Relaxed structures from a DFT study of ClF3 adsorbed on hydroxylated wurtzite ZnO(10-10), with 3.0 terminal OH, 3.0 bridging OH and 3.0 H2O per nm²

They can include metastable forms and reference structures, such as a clean host or a free molecule. Learned potentials proposed many of the starting structures, and made any amorphous part.

A slab (ClF3H32O80Zn64), relaxed in r2SCAN+rVV10 with the first 88 atoms held:
180
Lattice="12.9027 0 0 0 10.3924 0 0 0 35" pbc="T T F"
H 1.854 4.167 5.003
H 8.318 4.17 5.008
H 1.847 9.373 5
H 8.319 9.37 5.009
H 6.069 4.037 5.57
H 12.515 4.037 5.569
H 6.075 9.238 5.571
H 12.517 9.236 5.568
O 1.286 4.003 5.761
O 5.088 4.026 5.765
O 7.744 4.007 5.762
O 11.533 4.026 5.764
O 1.282 9.206 5.76
O 5.092 9.226 5.764
O 7.747 9.205 5.763
O 11.533 9.224 5.76
H 4.942 3.122 6.176
H 11.389 3.121 6.174
H 4.946 8.321 6.171
H 11.388 8.32 6.169
H 1.544 2.453 6.562
H 7.999 2.456 6.565
H 1.546 7.647 6.561
H 8.002 7.651 6.565
O 4.84 1.925 7.349
O 11.291 1.925 7.347
Zn 1.596 5.087 7.326
Zn 8.048 5.091 7.327
O 4.841 7.121 7.347
O 11.292 7.121 7.347
Zn 1.595 10.286 7.326
Zn 8.048 10.287 7.33
Zn 4.858 0.016 7.388
Zn 11.307 0.016 7.384
O 1.598 1.899 7.387
O 8.049 1.902 7.389
Zn 4.857 5.213 7.388
Zn 11.308 5.212 7.388
O 1.599 7.095 7.386
O 8.051 7.097 7.39
Zn 3.285 2.573 8.286
Zn 6.37 2.577 8.334
Zn 9.738 2.574 8.288
Zn 12.822 2.575 8.333
O 3.223 4.545 8.29
O 9.675 4.546 8.292
Zn 3.287 7.769 8.285
Zn 6.372 7.772 8.333
Zn 9.739 7.77 8.288
Zn 12.823 7.772 8.332
O 3.223 9.742 8.289
O 9.676 9.742 8.292
O 0.008 4.541 8.365
O 6.46 4.542 8.366
O 0.007 9.737 8.365
O 6.46 9.737 8.367
O 3.217 1.942 10.145
O 9.669 1.943 10.146
O 3.217 7.139 10.144
O 9.669 7.139 10.147
O 0 1.941 10.18
O 6.451 1.942 10.181
Zn 0.002 5.164 10.217
Zn 3.221 5.161 10.169
Zn 6.453 5.164 10.218
Zn 9.673 5.161 10.171
O 0 7.138 10.18
O 6.451 7.138 10.181
Zn 0.001 10.359 10.217
Zn 3.221 10.357 10.169
Zn 6.452 10.36 10.218
Zn 9.673 10.357 10.171
Zn 1.617 2.58 11.08
Zn 4.825 2.575 11.082
Zn 8.068 2.58 11.08
Zn 11.278 2.576 11.082
O 1.624 4.546 11.136
O 4.824 4.545 11.131
O 8.075 4.546 11.136
O 11.277 4.545 11.132
Zn 1.617 7.777 11.079
Zn 4.826 7.771 11.081
Zn 8.068 7.777 11.08
Zn 11.279 7.772 11.082
O 1.623 9.742 11.136
O 4.824 9.74 11.131
O 8.075 9.743 11.136
O 11.276 9.74 11.132
O 1.594 7.166 12.948
O 8.058 7.156 12.949
Zn 1.605 0.006 12.976
Zn 4.855 0.002 12.974
O 1.613 1.971 12.96
O 4.85 1.968 12.965
O 8.047 1.96 12.954
O 11.279 1.962 12.961
Zn 1.595 5.197 12.979
Zn 4.85 5.177 12.986
Zn 8.068 5.184 12.991
Zn 11.28 5.183 12.986
O 4.844 7.155 12.957
O 11.288 7.158 12.955
Zn 8.069 10.387 12.987
Zn 11.281 10.383 12.987
Zn 3.231 2.597 13.895
Zn 6.462 2.581 13.944
Zn 9.653 2.573 13.922
Zn 12.894 2.587 13.902
O 9.673 4.548 13.906
O 3.211 4.564 13.877
O 6.46 4.559 13.929
O 12.9 4.563 13.919
Zn 3.215 7.784 13.854
Zn 6.461 7.757 13.909
Zn 9.669 7.784 13.89
Zn 12.892 7.78 13.91
O 6.45 9.738 13.927
O 0.008 9.757 13.911
O 3.231 9.76 13.893
O 9.669 9.758 13.922
Zn 6.496 0.017 15.747
Zn 3.222 0.06 15.689
Zn 3.259 5.199 15.714
O 9.659 7.138 15.724
O 3.187 7.18 15.708
Zn 9.755 0.022 15.778
Zn 12.827 -0.001 15.764
O 6.453 1.946 15.808
O 0.004 1.966 15.771
O 3.24 1.994 15.764
O 9.618 1.974 15.771
Zn 6.412 5.16 15.803
Zn 9.742 5.168 15.762
Zn 12.818 5.192 15.777
O 6.467 7.159 15.792
O 12.898 7.163 15.783
Zn 11.258 2.623 16.704
O 1.605 4.531 16.688
O 8.085 4.506 16.706
O 11.29 4.532 16.729
O 4.795 4.597 16.673
Zn 4.817 7.67 16.674
Zn 11.258 7.815 16.701
O 1.634 9.73 16.693
O 4.832 9.663 16.652
O 8.071 9.693 16.722
O 11.301 9.719 16.706
Zn 1.607 2.533 16.754
Zn 4.875 2.683 16.793
Zn 1.6 7.714 16.762
Zn 8.093 7.696 16.79
Zn 8.014 2.496 16.966
H 1.659 5.087 17.511
H 8.117 5.058 17.532
H 4.724 10.165 17.491
H 1.641 10.284 17.518
H 8.203 10.27 17.544
H 11.338 0.542 17.918
H 4.712 5.706 17.941
H 11.193 5.729 17.916
O 4.337 1.314 18.274
O 8.619 1.251 18.339
O 11.178 1.44 18.32
O 1.83 1.451 18.344
O 1.927 6.636 18.32
O 4.565 6.616 18.344
O 8.401 6.612 18.338
O 11.048 6.634 18.319
F 6.346 2.975 18.404
H 10.171 1.392 18.492
H 3.579 6.638 18.531
H 10.067 6.643 18.525
H 3.356 1.419 18.575
H 1.221 1.612 19.07
H 1.365 6.793 19.084
H 7.852 6.764 19.112
H 8.204 1.379 19.204
Cl 5.638 1.46 19.584
F 4.952 0.165 20.437
F 7.014 1.534 20.754

A slab (ClF3H32O80Zn64), relaxed in r2SCAN+rVV10 with the first 88 atoms held:
180
Lattice="12.9027 0 0 0 10.3924 0 0 0 35" pbc="T T F"
H 1.854 4.167 5.003
H 8.318 4.17 5.008
H 1.847 9.373 5
H 8.319 9.37 5.009
H 6.069 4.037 5.57
H 12.515 4.037 5.569
H 6.075 9.238 5.571
H 12.517 9.236 5.568
O 1.286 4.003 5.761
O 5.088 4.026 5.765
O 7.744 4.007 5.762
O 11.533 4.026 5.764
O 1.282 9.206 5.76
O 5.092 9.226 5.764
O 7.747 9.205 5.763
O 11.533 9.224 5.76
H 4.942 3.122 6.176
H 11.389 3.121 6.174
H 4.946 8.321 6.171
H 11.388 8.32 6.169
H 1.544 2.453 6.562
H 7.999 2.456 6.565
H 1.546 7.647 6.561
H 8.002 7.651 6.565
O 4.84 1.925 7.349
O 11.291 1.925 7.347
Zn 1.596 5.087 7.326
Zn 8.048 5.091 7.327
O 4.841 7.121 7.347
O 11.292 7.121 7.347
Zn 1.595 10.286 7.326
Zn 8.048 10.287 7.33
Zn 4.858 0.016 7.388
Zn 11.307 0.016 7.384
O 1.598 1.899 7.387
O 8.049 1.902 7.389
Zn 4.857 5.213 7.388
Zn 11.308 5.212 7.388
O 1.599 7.095 7.386
O 8.051 7.097 7.39
Zn 3.285 2.573 8.286
Zn 6.37 2.577 8.334
Zn 9.738 2.574 8.288
Zn 12.822 2.575 8.333
O 3.223 4.545 8.29
O 9.675 4.546 8.292
Zn 3.287 7.769 8.285
Zn 6.372 7.772 8.333
Zn 9.739 7.77 8.288
Zn 12.823 7.772 8.332
O 3.223 9.742 8.289
O 9.676 9.742 8.292
O 0.008 4.541 8.365
O 6.46 4.542 8.366
O 0.007 9.737 8.365
O 6.46 9.737 8.367
O 3.217 1.942 10.145
O 9.669 1.943 10.146
O 3.217 7.139 10.144
O 9.669 7.139 10.147
O 0 1.941 10.18
O 6.451 1.942 10.181
Zn 0.002 5.164 10.217
Zn 3.221 5.161 10.169
Zn 6.453 5.164 10.218
Zn 9.673 5.161 10.171
O 0 7.138 10.18
O 6.451 7.138 10.181
Zn 0.001 10.359 10.217
Zn 3.221 10.357 10.169
Zn 6.452 10.36 10.218
Zn 9.673 10.357 10.171
Zn 1.617 2.58 11.08
Zn 4.825 2.575 11.082
Zn 8.068 2.58 11.08
Zn 11.278 2.576 11.082
O 1.624 4.546 11.136
O 4.824 4.545 11.131
O 8.075 4.546 11.136
O 11.277 4.545 11.132
Zn 1.617 7.777 11.079
Zn 4.826 7.771 11.081
Zn 8.068 7.777 11.08
Zn 11.279 7.772 11.082
O 1.623 9.742 11.136
O 4.824 9.74 11.131
O 8.075 9.743 11.136
O 11.276 9.74 11.132
O 4.83 1.953 12.943
O 8.054 7.153 12.949
O 1.585 1.958 12.951
O 8.079 1.963 12.963
O 11.29 1.957 12.96
Zn 1.622 5.205 12.979
Zn 4.84 5.188 12.982
Zn 8.068 5.182 12.988
Zn 11.292 5.185 12.984
O 1.597 7.175 12.953
O 4.841 7.159 12.956
O 11.297 7.162 12.962
Zn 1.59 10.384 12.997
Zn 4.829 10.375 12.984
Zn 8.059 10.388 12.985
Zn 11.296 10.383 12.985
Zn 3.208 2.584 13.868
Zn 6.445 2.587 13.87
Zn 9.691 2.564 13.934
Zn 12.893 2.594 13.923
O 9.677 4.535 13.895
O 0.016 4.569 13.895
O 3.223 4.557 13.899
O 6.454 4.561 13.912
Zn 0.001 7.79 13.918
Zn 3.22 7.783 13.882
Zn 6.453 7.765 13.918
Zn 9.664 7.769 13.876
O 6.452 9.741 13.902
O 9.678 9.747 13.914
O 3.207 9.754 13.905
O 12.885 9.773 13.987
O 6.422 1.94 15.719
O 3.206 1.958 15.709
Zn 3.31 5.188 15.748
Zn 9.748 5.16 15.743
O 9.645 7.141 15.722
O 3.211 7.154 15.725
Zn 9.668 10.38 15.741
Zn 3.297 -0.001 15.753
Zn 12.862 0.07 15.831
O 9.702 1.931 15.81
O 12.87 2.017 15.799
Zn 6.392 5.189 15.776
Zn 12.89 5.17 15.754
O 0.023 7.163 15.788
O 6.457 7.159 15.793
Zn 6.361 10.366 15.758
Zn 8.016 2.497 16.707
Zn 4.821 2.628 16.67
O 1.641 4.507 16.697
O 4.845 4.534 16.717
O 8.071 4.487 16.654
O 11.326 4.563 16.663
Zn 11.268 7.643 16.692
Zn 4.823 7.814 16.703
O 11.252 9.632 16.732
O 1.602 9.727 16.72
O 4.825 9.723 16.721
O 8.04 9.689 16.681
Zn 1.62 2.492 16.779
Zn 1.637 7.716 16.776
Zn 8.073 7.684 16.813
Zn 11.25 2.647 16.886
H 8.126 5.037 17.492
H 1.683 5.069 17.517
H 1.726 10.293 17.532
H 8.041 10.252 17.507
H 4.822 0.548 17.901
H 11.209 5.609 17.88
H 4.742 5.725 17.913
F 12.316 1.208 18.237
O 2.128 1.445 18.316
O 8.062 1.409 18.3
O 4.712 1.456 18.306
O 8.37 6.5 18.294
O 11.091 6.512 18.326
O 1.935 6.619 18.326
O 4.592 6.629 18.319
H 3.726 1.479 18.525
H 3.611 6.639 18.518
H 10.123 6.545 18.551
Cl 11.023 10.194 18.566
H 9.368 2.213 18.727
O 10.204 2.781 18.718
F 9.847 8.938 18.801
H 7.303 1.517 18.882
H 1.497 1.495 19.039
H 7.842 6.659 19.082
H 1.366 6.772 19.086
H 10.741 2.417 19.433
F 10.814 0.381 20.253

A slab (ClF3H32O80Zn64), relaxed in r2SCAN+rVV10 with the first 88 atoms held:
180
Lattice="12.9027 0 0 0 10.3924 0 0 0 35" pbc="T T F"
H 1.854 4.167 5.003
H 8.318 4.17 5.008
H 1.847 9.373 5
H 8.319 9.37 5.009
H 6.069 4.037 5.57
H 12.515 4.037 5.569
H 6.075 9.238 5.571
H 12.517 9.236 5.568
O 1.286 4.003 5.761
O 5.088 4.026 5.765
O 7.744 4.007 5.762
O 11.533 4.026 5.764
O 1.282 9.206 5.76
O 5.092 9.226 5.764
O 7.747 9.205 5.763
O 11.533 9.224 5.76
H 4.942 3.122 6.176
H 11.389 3.121 6.174
H 4.946 8.321 6.171
H 11.388 8.32 6.169
H 1.544 2.453 6.562
H 7.999 2.456 6.565
H 1.546 7.647 6.561
H 8.002 7.651 6.565
O 4.84 1.925 7.349
O 11.291 1.925 7.347
Zn 1.596 5.087 7.326
Zn 8.048 5.091 7.327
O 4.841 7.121 7.347
O 11.292 7.121 7.347
Zn 1.595 10.286 7.326
Zn 8.048 10.287 7.33
Zn 4.858 0.016 7.388
Zn 11.307 0.016 7.384
O 1.598 1.899 7.387
O 8.049 1.902 7.389
Zn 4.857 5.213 7.388
Zn 11.308 5.212 7.388
O 1.599 7.095 7.386
O 8.051 7.097 7.39
Zn 3.285 2.573 8.286
Zn 6.37 2.577 8.334
Zn 9.738 2.574 8.288
Zn 12.822 2.575 8.333
O 3.223 4.545 8.29
O 9.675 4.546 8.292
Zn 3.287 7.769 8.285
Zn 6.372 7.772 8.333
Zn 9.739 7.77 8.288
Zn 12.823 7.772 8.332
O 3.223 9.742 8.289
O 9.676 9.742 8.292
O 0.008 4.541 8.365
O 6.46 4.542 8.366
O 0.007 9.737 8.365
O 6.46 9.737 8.367
O 3.217 1.942 10.145
O 9.669 1.943 10.146
O 3.217 7.139 10.144
O 9.669 7.139 10.147
O 0 1.941 10.18
O 6.451 1.942 10.181
Zn 0.002 5.164 10.217
Zn 3.221 5.161 10.169
Zn 6.453 5.164 10.218
Zn 9.673 5.161 10.171
O 0 7.138 10.18
O 6.451 7.138 10.181
Zn 0.001 10.359 10.217
Zn 3.221 10.357 10.169
Zn 6.452 10.36 10.218
Zn 9.673 10.357 10.171
Zn 1.617 2.58 11.08
Zn 4.825 2.575 11.082
Zn 8.068 2.58 11.08
Zn 11.278 2.576 11.082
O 1.624 4.546 11.136
O 4.824 4.545 11.131
O 8.075 4.546 11.136
O 11.277 4.545 11.132
Zn 1.617 7.777 11.079
Zn 4.826 7.771 11.081
Zn 8.068 7.777 11.08
Zn 11.279 7.772 11.082
O 1.623 9.742 11.136
O 4.824 9.74 11.131
O 8.075 9.743 11.136
O 11.276 9.74 11.132
O 8.049 1.962 12.95
O 11.281 7.149 12.944
O 8.041 7.156 12.945
O 1.614 1.962 12.953
O 4.837 1.96 12.955
O 11.292 1.959 12.952
Zn 1.621 5.195 12.99
Zn 4.833 5.184 12.99
Zn 8.058 5.189 12.985
Zn 11.291 5.178 12.983
O 1.628 7.165 12.965
O 4.828 7.157 12.972
Zn 1.629 10.382 12.994
Zn 4.835 10.377 12.986
Zn 8.058 10.388 12.987
Zn 11.287 10.382 12.981
Zn 0.002 2.579 13.895
Zn 3.225 2.613 13.879
Zn 6.447 2.569 13.918
Zn 9.666 2.577 13.877
O 6.452 4.547 13.911
O 9.672 4.549 13.893
O 0.009 4.554 13.909
Zn 6.447 7.786 13.913
Zn 9.658 7.782 13.863
Zn 12.894 7.781 13.861
O 3.23 9.729 13.919
O 0.005 9.755 13.907
O 6.453 9.762 13.924
O 9.671 9.752 13.9
O 3.22 4.591 13.955
Zn 3.231 7.756 13.951
O 3.24 1.976 15.714
O 9.66 1.959 15.724
Zn 9.747 5.181 15.736
O 9.655 7.142 15.701
O 12.876 7.131 15.723
Zn 9.74 10.388 15.749
Zn 3.347 0.017 15.752
Zn 12.81 0.02 15.757
O 6.455 1.958 15.793
O 12.882 1.981 15.773
Zn 3.288 5.183 15.835
Zn 6.406 5.192 15.756
Zn 12.844 5.158 15.77
O 6.454 7.162 15.772
Zn 6.399 10.376 15.792
O 3.193 7.164 15.869
Zn 1.541 7.821 16.632
Zn 11.252 7.827 16.636
O 1.625 9.799 16.623
Zn 1.624 2.463 16.732
Zn 4.835 2.627 16.723
Zn 11.261 2.629 16.712
O 1.602 4.486 16.71
O 4.865 4.539 16.729
O 8.075 4.512 16.688
O 11.284 4.54 16.72
O 4.854 9.728 16.741
O 8.078 9.691 16.697
O 11.285 9.727 16.706
Zn 8.073 2.506 16.771
Zn 8.072 7.677 16.77
Zn 4.856 7.829 16.796
H 8.158 5.077 17.505
H 8.127 10.245 17.522
H 1.666 10.287 17.49
H 1.546 4.74 17.667
H 5.092 5.649 17.848
H 11.235 5.694 17.83
H 11.19 0.536 17.925
H 4.745 0.545 17.952
O 1.955 1.43 18.311
O 8.385 1.411 18.321
O 11.031 1.44 18.318
O 4.589 1.454 18.333
O 5.249 6.551 18.288
O 8.513 6.611 18.311
O 11.149 6.607 18.269
H 10.047 1.444 18.512
H 3.6 1.463 18.517
H 10.178 6.645 18.528
O 0.893 7.575 18.52
H 0.088 7.049 18.717
H 7.903 6.709 19.048
H 1.435 1.635 19.093
H 7.83 1.572 19.089
H 4.771 6.511 19.147
F 1.357 5.109 19.233
Cl 2.269 6.767 19.457
F 3.018 8.341 19.469
F 3.749 6.08 20.364

A slab (ClF3H32O80Zn64), relaxed in r2SCAN+rVV10 with the first 88 atoms held:
180
Lattice="12.9027 0 0 0 10.3924 0 0 0 35" pbc="T T F"
H 1.854 4.167 5.003
H 8.318 4.17 5.008
H 1.847 9.373 5
H 8.319 9.37 5.009
H 6.069 4.037 5.57
H 12.515 4.037 5.569
H 6.075 9.238 5.571
H 12.517 9.236 5.568
O 1.286 4.003 5.761
O 5.088 4.026 5.765
O 7.744 4.007 5.762
O 11.533 4.026 5.764
O 1.282 9.206 5.76
O 5.092 9.226 5.764
O 7.747 9.205 5.763
O 11.533 9.224 5.76
H 4.942 3.122 6.176
H 11.389 3.121 6.174
H 4.946 8.321 6.171
H 11.388 8.32 6.169
H 1.544 2.453 6.562
H 7.999 2.456 6.565
H 1.546 7.647 6.561
H 8.002 7.651 6.565
O 4.84 1.925 7.349
O 11.291 1.925 7.347
Zn 1.596 5.087 7.326
Zn 8.048 5.091 7.327
O 4.841 7.121 7.347
O 11.292 7.121 7.347
Zn 1.595 10.286 7.326
Zn 8.048 10.287 7.33
Zn 4.858 0.016 7.388
Zn 11.307 0.016 7.384
O 1.598 1.899 7.387
O 8.049 1.902 7.389
Zn 4.857 5.213 7.388
Zn 11.308 5.212 7.388
O 1.599 7.095 7.386
O 8.051 7.097 7.39
Zn 3.285 2.573 8.286
Zn 6.37 2.577 8.334
Zn 9.738 2.574 8.288
Zn 12.822 2.575 8.333
O 3.223 4.545 8.29
O 9.675 4.546 8.292
Zn 3.287 7.769 8.285
Zn 6.372 7.772 8.333
Zn 9.739 7.77 8.288
Zn 12.823 7.772 8.332
O 3.223 9.742 8.289
O 9.676 9.742 8.292
O 0.008 4.541 8.365
O 6.46 4.542 8.366
O 0.007 9.737 8.365
O 6.46 9.737 8.367
O 3.217 1.942 10.145
O 9.669 1.943 10.146
O 3.217 7.139 10.144
O 9.669 7.139 10.147
O 0 1.941 10.18
O 6.451 1.942 10.181
Zn 0.002 5.164 10.217
Zn 3.221 5.161 10.169
Zn 6.453 5.164 10.218
Zn 9.673 5.161 10.171
O 0 7.138 10.18
O 6.451 7.138 10.181
Zn 0.001 10.359 10.217
Zn 3.221 10.357 10.169
Zn 6.452 10.36 10.218
Zn 9.673 10.357 10.171
Zn 1.617 2.58 11.08
Zn 4.825 2.575 11.082
Zn 8.068 2.58 11.08
Zn 11.278 2.576 11.082
O 1.624 4.546 11.136
O 4.824 4.545 11.131
O 8.075 4.546 11.136
O 11.277 4.545 11.132
Zn 1.617 7.777 11.079
Zn 4.826 7.771 11.081
Zn 8.068 7.777 11.08
Zn 11.279 7.772 11.082
O 1.623 9.742 11.136
O 4.824 9.74 11.131
O 8.075 9.743 11.136
O 11.276 9.74 11.132
O 8.054 7.158 12.949
O 1.596 1.963 12.953
O 4.845 1.959 12.952
O 8.048 1.964 12.951
O 11.29 1.959 12.953
Zn 1.607 5.193 12.989
Zn 4.842 5.184 12.984
Zn 8.059 5.189 12.989
Zn 11.29 5.184 12.986
O 1.597 7.162 12.96
O 4.841 7.157 12.958
O 11.299 7.156 12.963
Zn 1.606 10.384 12.991
Zn 4.842 10.38 12.981
Zn 8.059 10.389 12.988
Zn 11.288 10.379 12.983
Zn 3.221 2.598 13.859
Zn 6.449 2.577 13.918
Zn 9.667 2.581 13.881
Zn 12.893 2.595 13.903
O 0.002 4.573 13.936
O 3.221 4.57 13.909
O 6.452 4.555 13.925
O 9.671 4.553 13.901
Zn 3.22 7.769 13.884
Zn 6.455 7.783 13.904
Zn 9.67 7.781 13.879
Zn 12.898 7.764 13.935
O 3.224 9.741 13.893
O 12.9 9.739 13.915
O 6.453 9.76 13.929
O 9.67 9.753 13.903
Zn 3.33 0.012 15.725
O 3.242 1.969 15.7
O 9.654 1.955 15.725
Zn 9.745 5.189 15.748
O 9.665 7.154 15.723
Zn 6.388 0 15.79
Zn 12.797 -0.001 15.761
O 6.446 1.971 15.796
O 12.871 1.964 15.77
Zn 3.288 5.182 15.768
Zn 6.388 5.186 15.782
Zn 12.836 5.179 15.81
O 0.02 7.16 15.841
O 3.204 7.152 15.754
O 6.454 7.157 15.771
Zn 9.741 10.384 15.753
O 1.615 9.801 16.632
Zn 1.62 2.46 16.697
Zn 4.821 2.647 16.712
Zn 11.256 2.628 16.712
O 1.618 4.475 16.657
O 8.067 4.512 16.691
O 11.276 4.534 16.728
O 4.834 4.559 16.745
Zn 1.63 7.799 16.71
Zn 4.838 7.831 16.683
Zn 11.256 7.819 16.737
O 4.835 9.735 16.731
O 8.065 9.706 16.696
O 11.275 9.724 16.725
Zn 8.072 2.51 16.772
Zn 8.071 7.702 16.758
H 8.11 5.079 17.511
H 8.117 10.262 17.521
H 1.654 10.354 17.464
H 1.669 4.694 17.626
H 11.182 0.533 17.923
H 4.726 0.557 17.92
H 4.768 5.713 17.897
H 11.136 5.712 17.917
O 1.928 1.424 18.296
O 8.374 1.41 18.322
O 11.031 1.439 18.32
O 4.574 1.46 18.321
O 4.75 6.633 18.318
O 8.336 6.599 18.312
O 10.982 6.618 18.316
H 10.051 1.446 18.52
H 3.586 1.476 18.498
H 10.004 6.63 18.521
O 2.103 7.544 18.614
H 3.851 6.758 18.681
H 7.819 1.576 19.089
H 1.397 1.672 19.059
H 7.748 6.752 19.057
H 2.031 8.378 19.098
F 1.845 4.851 19.165
Cl 0.867 6.366 19.788
F 0.072 7.805 20.303
F 12.752 5.387 20.733

A slab (ClF3H32O80Zn64), relaxed in r2SCAN+rVV10 with the first 88 atoms held:
180
Lattice="12.9027 0 0 0 10.3924 0 0 0 35" pbc="T T F"
H 1.854 4.167 5.003
H 8.318 4.17 5.008
H 1.847 9.373 5
H 8.319 9.37 5.009
H 6.069 4.037 5.57
H 12.515 4.037 5.569
H 6.075 9.238 5.571
H 12.517 9.236 5.568
O 1.286 4.003 5.761
O 5.088 4.026 5.765
O 7.744 4.007 5.762
O 11.533 4.026 5.764
O 1.282 9.206 5.76
O 5.092 9.226 5.764
O 7.747 9.205 5.763
O 11.533 9.224 5.76
H 4.942 3.122 6.176
H 11.389 3.121 6.174
H 4.946 8.321 6.171
H 11.388 8.32 6.169
H 1.544 2.453 6.562
H 7.999 2.456 6.565
H 1.546 7.647 6.561
H 8.002 7.651 6.565
O 4.84 1.925 7.349
O 11.291 1.925 7.347
Zn 1.596 5.087 7.326
Zn 8.048 5.091 7.327
O 4.841 7.121 7.347
O 11.292 7.121 7.347
Zn 1.595 10.286 7.326
Zn 8.048 10.287 7.33
Zn 4.858 0.016 7.388
Zn 11.307 0.016 7.384
O 1.598 1.899 7.387
O 8.049 1.902 7.389
Zn 4.857 5.213 7.388
Zn 11.308 5.212 7.388
O 1.599 7.095 7.386
O 8.051 7.097 7.39
Zn 3.285 2.573 8.286
Zn 6.37 2.577 8.334
Zn 9.738 2.574 8.288
Zn 12.822 2.575 8.333
O 3.223 4.545 8.29
O 9.675 4.546 8.292
Zn 3.287 7.769 8.285
Zn 6.372 7.772 8.333
Zn 9.739 7.77 8.288
Zn 12.823 7.772 8.332
O 3.223 9.742 8.289
O 9.676 9.742 8.292
O 0.008 4.541 8.365
O 6.46 4.542 8.366
O 0.007 9.737 8.365
O 6.46 9.737 8.367
O 3.217 1.942 10.145
O 9.669 1.943 10.146
O 3.217 7.139 10.144
O 9.669 7.139 10.147
O 0 1.941 10.18
O 6.451 1.942 10.181
Zn 0.002 5.164 10.217
Zn 3.221 5.161 10.169
Zn 6.453 5.164 10.218
Zn 9.673 5.161 10.171
O 0 7.138 10.18
O 6.451 7.138 10.181
Zn 0.001 10.359 10.217
Zn 3.221 10.357 10.169
Zn 6.452 10.36 10.218
Zn 9.673 10.357 10.171
Zn 1.617 2.58 11.08
Zn 4.825 2.575 11.082
Zn 8.068 2.58 11.08
Zn 11.278 2.576 11.082
O 1.624 4.546 11.136
O 4.824 4.545 11.131
O 8.075 4.546 11.136
O 11.277 4.545 11.132
Zn 1.617 7.777 11.079
Zn 4.826 7.771 11.081
Zn 8.068 7.777 11.08
Zn 11.279 7.772 11.082
O 1.623 9.742 11.136
O 4.824 9.74 11.131
O 8.075 9.743 11.136
O 11.276 9.74 11.132
O 8.053 1.967 12.949
O 1.606 1.96 12.95
O 4.835 1.966 12.953
O 11.291 1.954 12.955
Zn 1.607 5.193 12.988
Zn 4.825 5.19 12.983
Zn 8.067 5.203 12.977
Zn 11.301 5.196 12.975
O 1.588 7.158 12.954
O 4.82 7.161 12.958
O 8.08 7.169 12.964
O 11.293 7.16 12.961
Zn 1.612 10.379 12.993
Zn 4.831 10.385 12.98
Zn 8.061 10.389 12.983
Zn 11.297 10.37 12.988
Zn 0.004 2.55 13.909
Zn 3.217 2.6 13.882
Zn 6.445 2.582 13.901
Zn 9.669 2.583 13.867
O 12.895 4.53 13.927
O 3.212 4.574 13.926
O 6.457 4.558 13.892
O 9.686 4.562 13.911
Zn 3.195 7.776 13.913
Zn 6.446 7.79 13.874
Zn 9.695 7.784 13.933
Zn 12.897 7.777 13.944
O 3.225 9.748 13.898
O 0.004 9.756 13.935
O 6.452 9.765 13.911
O 9.669 9.754 13.895
O 3.221 1.959 15.716
O 9.65 1.966 15.716
Zn 0.014 5.206 15.743
Zn 6.38 5.194 15.738
Zn 9.674 5.265 15.706
O 6.443 7.161 15.735
Zn 3.314 10.383 15.748
Zn 9.739 10.369 15.74
Zn 6.375 0.004 15.769
O -0.001 1.957 15.795
O 6.444 1.974 15.776
Zn 3.294 5.234 15.78
O 12.881 7.122 15.789
O 3.158 7.189 15.773
O 9.719 7.194 15.807
Zn 12.848 10.341 15.815
Zn 11.263 2.483 16.691
Zn 4.814 2.64 16.697
O 1.606 4.469 16.695
O 4.848 4.549 16.707
O 8.075 4.515 16.666
O 11.273 4.487 16.71
Zn 8.049 7.732 16.72
Zn 4.816 7.831 16.672
O 1.657 9.737 16.672
O 4.849 9.737 16.727
O 8.056 9.726 16.683
O 11.259 9.77 16.727
Zn 1.637 2.463 16.772
Zn 8.056 2.509 16.755
Zn 1.549 7.707 16.914
Zn 11.383 7.85 16.952
H 1.739 4.985 17.527
H 8.039 5.091 17.484
H 1.677 10.252 17.518
H 8.106 10.277 17.51
H 11.185 4.972 17.558
H 4.751 0.555 17.917
H 4.927 5.731 17.863
H 11.167 0.512 17.958
O 8.37 1.433 18.318
O 4.605 1.461 18.316
F 2.26 6.414 18.269
O 4.827 6.629 18.305
O 8.118 6.578 18.273
F 0.095 8.072 18.298
O 1.972 1.441 18.352
O 11.011 1.425 18.358
O 10.65 6.565 18.415
H 10.024 1.439 18.539
H 3.621 1.471 18.522
H 9.636 6.577 18.507
H 3.87 6.604 18.557
H 7.47 6.735 18.966
H 1.431 1.615 19.127
H 7.8 1.589 19.076
H 11.029 6.71 19.319
Cl 0.395 6.554 20.048
O 11.981 6.912 20.687
F 0.986 5.212 20.946
